Relaxed surfaces of Mn2TiS6 (P-3m1)

Miller indices refer to the conventional cell with roughly a = 3.4 Å, c = 20.1 Å. A slab's termination, or an adsorbate's site, needn't be the most stable one. Unless it was free, the lattice is the bulk crystal's, which may come from another functional.

A (0001) slab (2 Mn, 6 S and 1 Ti atoms, net moment 6 μB), relaxed in RPBE:
9
Lattice="3.3781 0 0 -1.6891 2.9255 0 0 0 28.6568" pbc="T T F"
S 1.689 0.975 5.166
Mn 0 0 6.489
S 0 1.95 7.812
S 1.689 0.975 12.877
Ti 0 0 14.328
S 0 1.95 15.78
S 1.689 0.975 20.845
Mn 0 0 22.168
S 0 1.95 23.491

A (0001) slab with N added as an adsorbate (6 Mn, 1 N, 18 S and 3 Ti atoms, net moment 17.2 μB), relaxed in RPBE with the first 18 atoms held:
28
Lattice="0 5.851 0 -5.0672 2.9255 0 0 0 28.6568" pbc="T T F"
S -1.689 0.975 3.916
S -3.378 3.901 3.916
S 0 3.901 3.916
Mn 0 0 5.239
Mn -1.689 2.926 5.239
Mn -3.378 5.851 5.239
S -3.378 1.95 6.562
S 0 1.95 6.562
S -1.689 4.876 6.562
S -1.689 0.975 11.627
S -3.378 3.901 11.627
S 0 3.901 11.627
Ti 0 0 13.078
Ti -1.689 2.926 13.078
Ti -3.378 5.851 13.078
S -3.378 1.95 14.53
S 0 1.95 14.53
S -1.689 4.876 14.53
S 0 3.803 19.465
S -3.494 3.776 19.601
S -1.573 6.702 19.601
Mn -1.69 2.886 20.769
Mn -3.377 5.812 20.769
Mn 0 5.651 21.038
S -1.847 4.702 22.166
S -3.221 7.627 22.166
N 0 0.844 22.531
S 0 2.424 22.518

A (0001) slab with N added as an adsorbate (6 Mn, 1 N, 18 S and 3 Ti atoms, net moment 17.1 μB), relaxed in RPBE with the first 18 atoms held:
28
Lattice="0 5.851 0 -5.0672 2.9255 0 0 0 28.6568" pbc="T T F"
S -1.689 0.975 3.916
S -3.378 3.901 3.916
S 0 3.901 3.916
Mn 0 0 5.239
Mn -1.689 2.926 5.239
Mn -3.378 5.851 5.239
S -3.378 1.95 6.562
S 0 1.95 6.562
S -1.689 4.876 6.562
S -1.689 0.975 11.627
S -3.378 3.901 11.627
S 0 3.901 11.627
Ti 0 0 13.078
Ti -1.689 2.926 13.078
Ti -3.378 5.851 13.078
S -3.378 1.95 14.53
S 0 1.95 14.53
S -1.689 4.876 14.53
S -3.305 3.946 19.547
S -0.078 3.946 19.547
S -1.692 6.741 19.547
Mn -1.692 2.874 20.857
Mn -5.024 2.954 20.857
Mn -3.427 5.879 20.858
S -3.381 1.952 22.188
S -0.003 1.952 22.188
S -1.692 4.877 22.36
N -1.692 4.878 23.882

A (0001) slab (6 Mn, 18 S and 3 Ti atoms, net moment 17.9 μB), relaxed in RPBE with the first 18 atoms held:
27
Lattice="0 5.851 0 -5.0672 2.9255 0 0 0 28.6568" pbc="T T F"
S -1.689 0.975 3.916
S -3.378 3.901 3.916
S 0 3.901 3.916
Mn 0 0 5.239
Mn -1.689 2.926 5.239
Mn -3.378 5.851 5.239
S -3.378 1.95 6.562
S 0 1.95 6.562
S -1.689 4.876 6.562
S -1.689 0.975 11.627
S -3.378 3.901 11.627
S 0 3.901 11.627
Ti 0 0 13.078
Ti -1.689 2.926 13.078
Ti -3.378 5.851 13.078
S -3.378 1.95 14.53
S 0 1.95 14.53
S -1.689 4.876 14.53
S -3.378 3.845 19.573
S 0 3.846 19.573
S -1.689 6.77 19.573
Mn -1.689 2.87 20.895
Mn -3.378 5.795 20.895
Mn 0 5.795 20.897
S 0 1.895 22.219
S -1.689 4.82 22.219
S -3.378 7.746 22.219

A (0001) slab with C added as an adsorbate (1 C, 6 Mn, 18 S and 3 Ti atoms, net moment 18.3 μB), relaxed in RPBE with the first 18 atoms held:
28
Lattice="0 5.851 0 -5.0672 2.9255 0 0 0 28.6568" pbc="T T F"
S -1.689 0.975 3.916
S -3.378 3.901 3.916
S 0 3.901 3.916
Mn 0 0 5.239
Mn -1.689 2.926 5.239
Mn -3.378 5.851 5.239
S -3.378 1.95 6.562
S 0 1.95 6.562
S -1.689 4.876 6.562
S -1.689 0.975 11.627
S -3.378 3.901 11.627
S 0 3.901 11.627
Ti 0 0 13.078
Ti -1.689 2.926 13.078
Ti -3.378 5.851 13.078
S -3.378 1.95 14.53
S 0 1.95 14.53
S -1.689 4.876 14.53
S -1.422 1.13 19.635
S -3.379 3.592 19.635
S -0.268 4.056 19.635
Mn -3.379 5.852 19.91
Mn -0.001 0 21.101
Mn -1.69 2.926 21.101
C -3.379 5.851 21.942
S -4.901 4.973 22.453
S -1.856 4.972 22.453
S -3.379 7.609 22.453

A (0001) slab with C added as an adsorbate (1 C, 6 Mn, 18 S and 3 Ti atoms, net moment 16.3 μB), relaxed in RPBE with the first 18 atoms held:
28
Lattice="0 5.851 0 -5.0672 2.9255 0 0 0 28.6568" pbc="T T F"
S -1.689 0.975 3.916
S -3.378 3.901 3.916
S 0 3.901 3.916
Mn 0 0 5.239
Mn -1.689 2.926 5.239
Mn -3.378 5.851 5.239
S -3.378 1.95 6.562
S 0 1.95 6.562
S -1.689 4.876 6.562
S -1.689 0.975 11.627
S -3.378 3.901 11.627
S 0 3.901 11.627
Ti 0 0 13.078
Ti -1.689 2.926 13.078
Ti -3.378 5.851 13.078
S -3.378 1.95 14.53
S 0 1.95 14.53
S -1.689 4.876 14.53
S -1.689 0.975 18.882
S -3.378 3.901 20.373
S 0 3.901 20.373
C -1.689 0.975 20.496
Mn -0.086 0.05 21.639
Mn -1.689 2.826 21.639
Mn -3.292 5.901 21.639
S -3.405 1.966 22.97
S -1.689 4.845 22.97
S -5.04 4.891 22.97

A (0001) slab with H added as an adsorbate (1 H, 6 Mn, 18 S and 3 Ti atoms, net moment 17 μB), relaxed in RPBE with the first 18 atoms held:
28
Lattice="0 5.851 0 -5.0672 2.9255 0 0 0 28.6568" pbc="T T F"
S -1.689 0.975 3.916
S -3.378 3.901 3.916
S 0 3.901 3.916
Mn 0 0 5.239
Mn -1.689 2.926 5.239
Mn -3.378 5.851 5.239
S -3.378 1.95 6.562
S 0 1.95 6.562
S -1.689 4.876 6.562
S -1.689 0.975 11.627
S -3.378 3.901 11.627
S 0 3.901 11.627
Ti 0 0 13.078
Ti -1.689 2.926 13.078
Ti -3.378 5.851 13.078
S -3.378 1.95 14.53
S 0 1.95 14.53
S -1.689 4.876 14.53
S -3.367 3.909 19.601
S -0.014 3.909 19.601
S -1.691 6.812 19.601
Mn -1.691 2.837 20.908
Mn -4.991 2.971 20.908
Mn -3.457 5.897 20.907
S -1.691 4.877 22.123
S -3.38 1.951 22.25
S -0.002 1.951 22.25
H -1.691 4.877 23.484

A (0001) slab (2 Mn, 6 S and 1 Ti atoms, net moment 6 μB), relaxed in r2SCAN+rVV10 with the first 3 atoms held:
9
Lattice="3.3781 0 0 -1.6891 2.9255 0 0 0 28.6804" pbc="T T F"
S 1.689 0.975 13.142
Mn 0 0 14.44
S 0 1.95 15.737
S 1.689 0.975 7.349
Ti 0 0 8.769
S 0 1.95 10.185
S 1.689 0.975 18.743
Mn 0 0 20.04
S 0 1.95 21.341

A (0001) slab (2 Mn, 6 S and 1 Ti atoms, net moment 6 μB), relaxed in r2SCAN+rVV10:
9
Lattice="3.3781 0 0 -1.6891 2.9255 0 0 0 28.6365" pbc="T T F"
S 1.689 0.975 7.344
Mn 0 0 8.644
S 0 1.95 9.941
S 1.689 0.975 12.901
Ti 0 0 14.318
S 0 1.95 15.736
S 1.689 0.975 18.696
Mn 0 0 19.992
S 0 1.95 21.292
